Relaxed surfaces of BiAsS4 (P21)

Miller indices refer to the conventional cell with roughly a = 6.5 Å, b = 6.8 Å, c = 7.2 Å, beta = 104.4°. A slab's termination, or an adsorbate's site, needn't be the most stable one. Unless it was free, the lattice is the bulk crystal's, which may come from another functional.

A (001) slab (4 As, 4 Bi and 16 S atoms), relaxed in r2SCAN+rVV10:
24
Lattice="6.5247 0 0 0 6.6746 0 0 0 27.0983" pbc="T T F"
S 1.547 4.951 7.225
S 4.856 3.437 8.087
S 5.123 0.111 8.217
As 6.33 4.984 8.468
S 1.991 1.383 9.412
Bi 3.095 5.32 9.451
Bi 5.847 1.982 10.515
S 0.422 4.729 10.566
As 2.614 1.635 11.508
S 3.817 3.446 11.739
S 4.105 0.097 11.872
S 0.866 1.592 12.749
S 6.027 4.929 14.35
S 2.788 3.435 15.227
S 3.076 0.109 15.359
As 4.279 4.972 15.59
S 6.471 1.392 16.532
Bi 1.046 5.319 16.584
Bi 3.798 1.982 17.647
S 4.902 4.72 17.686
As 0.563 1.646 18.63
S 1.77 3.449 18.881
S 2.037 0.1 19.011
S 5.346 1.614 19.874

A (012) slab (8 As, 8 Bi and 32 S atoms), relaxed in r2SCAN+rVV10 with the first 18 atoms held:
48
Lattice="6.5247 0 0 2.0521 15.1268 0 0 0 27.1827" pbc="T T F"
As 6.333 7.653 11.486
Bi 5.846 4.044 11.879
S 5.122 9.358 12.126
S 4.095 1.742 12.197
Bi 3.099 7.483 12.522
As 2.613 3.278 12.599
S 6.948 6.444 13.221
S 8.08 14.089 13.509
S 4.85 12.354 13.573
S 0.865 2.656 13.674
S 3.823 4.761 13.657
S 1.998 9.935 13.767
As 6.333 13.543 14.625
Bi 5.846 9.934 15.018
S 3.07 0.122 15.265
S 4.095 7.632 15.337
As 2.613 9.168 15.738
Bi 3.099 13.373 15.662
S 5.025 0.513 7.336
S 1.573 2.452 7.364
S 4.183 13.956 7.751
As 6.353 1.851 8.452
S 6.39 11.231 8.538
S 5.005 3.441 9.001
Bi 8.147 13.411 9
Bi 3.096 1.242 9.264
As 4.929 12.587 9.294
S 0.407 0.758 10.298
S 3.23 11.676 10.284
S 4.848 6.485 10.427
S 1.553 8.252 10.401
S 1.962 4.08 10.686
S 6.035 13.888 10.693
S 6.957 12.375 16.376
S 3.284 3.155 16.665
S 7.401 8.562 16.837
S 3.809 10.661 16.811
S 6.483 0.694 16.915
S 5.576 5.742 17.788
Bi 0.75 3.553 18.004
Bi 3.862 0.696 18.114
As 4.037 4.363 18.33
S 4.133 13.54 18.552
As 2.65 15.05 18.909
S 2.298 5.291 19.244
S 5.044 2.892 19.635
S 1.754 1.575 19.822
S 7.451 14.411 19.97

A (10-4) slab (12 As, 12 Bi and 48 S atoms), relaxed in r2SCAN+rVV10 with the first 36 atoms held:
72
Lattice="6.6746 0 0 0 25.0773 0 0 0 29.208" pbc="T T F"
S 1.392 9.975 12.607
Bi 1.98 13.98 12.639
As 1.642 17.418 12.619
S 4.936 2.675 12.722
S 3.448 18.646 12.735
S 0.098 18.944 12.686
S 3.435 6.083 12.82
S 0.111 6.381 12.771
S 1.599 22.351 12.784
As 4.979 7.609 12.887
Bi 5.317 11.047 12.866
S 4.729 15.051 12.899
S 0.098 0.123 14.537
S 1.392 16.232 14.458
Bi 1.98 20.236 14.491
As 1.642 23.674 14.47
S 1.599 3.53 14.635
S 4.936 8.932 14.573
S 0.111 12.637 14.622
S 3.448 24.902 14.586
S 3.435 12.339 14.671
As 4.979 13.866 14.738
Bi 5.317 17.304 14.717
S 4.729 21.308 14.75
Bi 1.98 1.416 16.342
As 1.642 4.854 16.321
S 1.392 22.489 16.309
S 3.448 6.082 16.437
S 0.098 6.38 16.388
S 4.936 15.189 16.425
S 1.599 9.787 16.486
S 3.435 18.596 16.522
S 0.111 18.894 16.473
S 4.729 2.487 16.601
As 4.979 20.122 16.589
Bi 5.317 23.56 16.569
S 1.401 3.642 7.214
As 1.553 4.944 8.824
S 3.383 6.126 9.006
S 0.044 6.494 9.04
S 1.613 9.858 9.077
S 4.537 2.605 9.21
Bi 1.636 1.517 9.459
S 6.475 0.011 10.739
S 1.357 3.754 10.778
Bi 1.928 7.737 10.758
As 1.645 11.167 10.773
S 0.099 12.688 10.823
S 3.449 12.392 10.874
S 1.615 16.104 10.933
As 4.807 1.371 10.981
Bi 5.191 4.775 11.052
S 4.732 8.801 11.059
S 3.024 0.138 11.183
S 6.361 12.325 18.025
S 1.394 3.661 18.149
Bi 1.854 7.688 18.156
As 1.47 11.092 18.227
S 0.112 0.071 18.334
S 4.952 21.436 18.275
As 4.983 1.296 18.435
Bi 5.265 4.725 18.45
S 4.695 8.709 18.43
S 3.436 24.851 18.385
S 3.137 12.451 18.469
Bi 4.973 10.946 19.749
S 1.2 9.858 19.998
S 4.95 2.604 20.131
S 3.381 5.968 20.168
S 0.046 6.337 20.202
As 4.89 7.519 20.384
S 4.739 8.821 21.994

A (011) slab (6 As, 6 Bi and 24 S atoms), relaxed in r2SCAN+rVV10 with the first 12 atoms held:
36
Lattice="6.5247 0 0 2.0521 9.7555 0 0 0 27.4235" pbc="T T F"
S 1.998 0.753 12.098
S 4.85 3.105 12.693
S 6.147 7.823 12.843
S 1.555 4.769 13.19
Bi 5.846 0.349 13.282
As 4.665 9.148 13.717
As 6.333 3.893 14.071
S 2.918 8.213 14.535
Bi 3.099 3.398 14.998
S 3.823 0.456 15.197
S 5.122 5.302 15.226
S 6.948 2.19 15.326
S 6.453 3.689 7.502
S 4.275 6.54 7.671
S 7.154 8.277 7.822
S 1.649 0.323 8.494
Bi 1.692 5.595 8.649
As 5.004 4.724 8.674
S 3.298 3.549 9.306
As 1.956 9.147 9.327
Bi 5.21 8.29 9.859
S 5.089 0.712 10.381
S 6.128 5.478 10.418
S 2.53 7.49 10.695
S 1.932 5.347 16.974
S 5.251 7.734 17.547
S 4.044 2.647 17.775
Bi 5.843 4.933 18.09
As 2.571 3.966 18.602
Bi 2.725 7.653 18.947
S 5.494 0.054 19.441
S 0.854 2.997 19.399
As 6.008 8.33 19.517
S 3.728 5.213 20.016
S 7.016 6.517 20.273
S 4.273 8.909 20.686
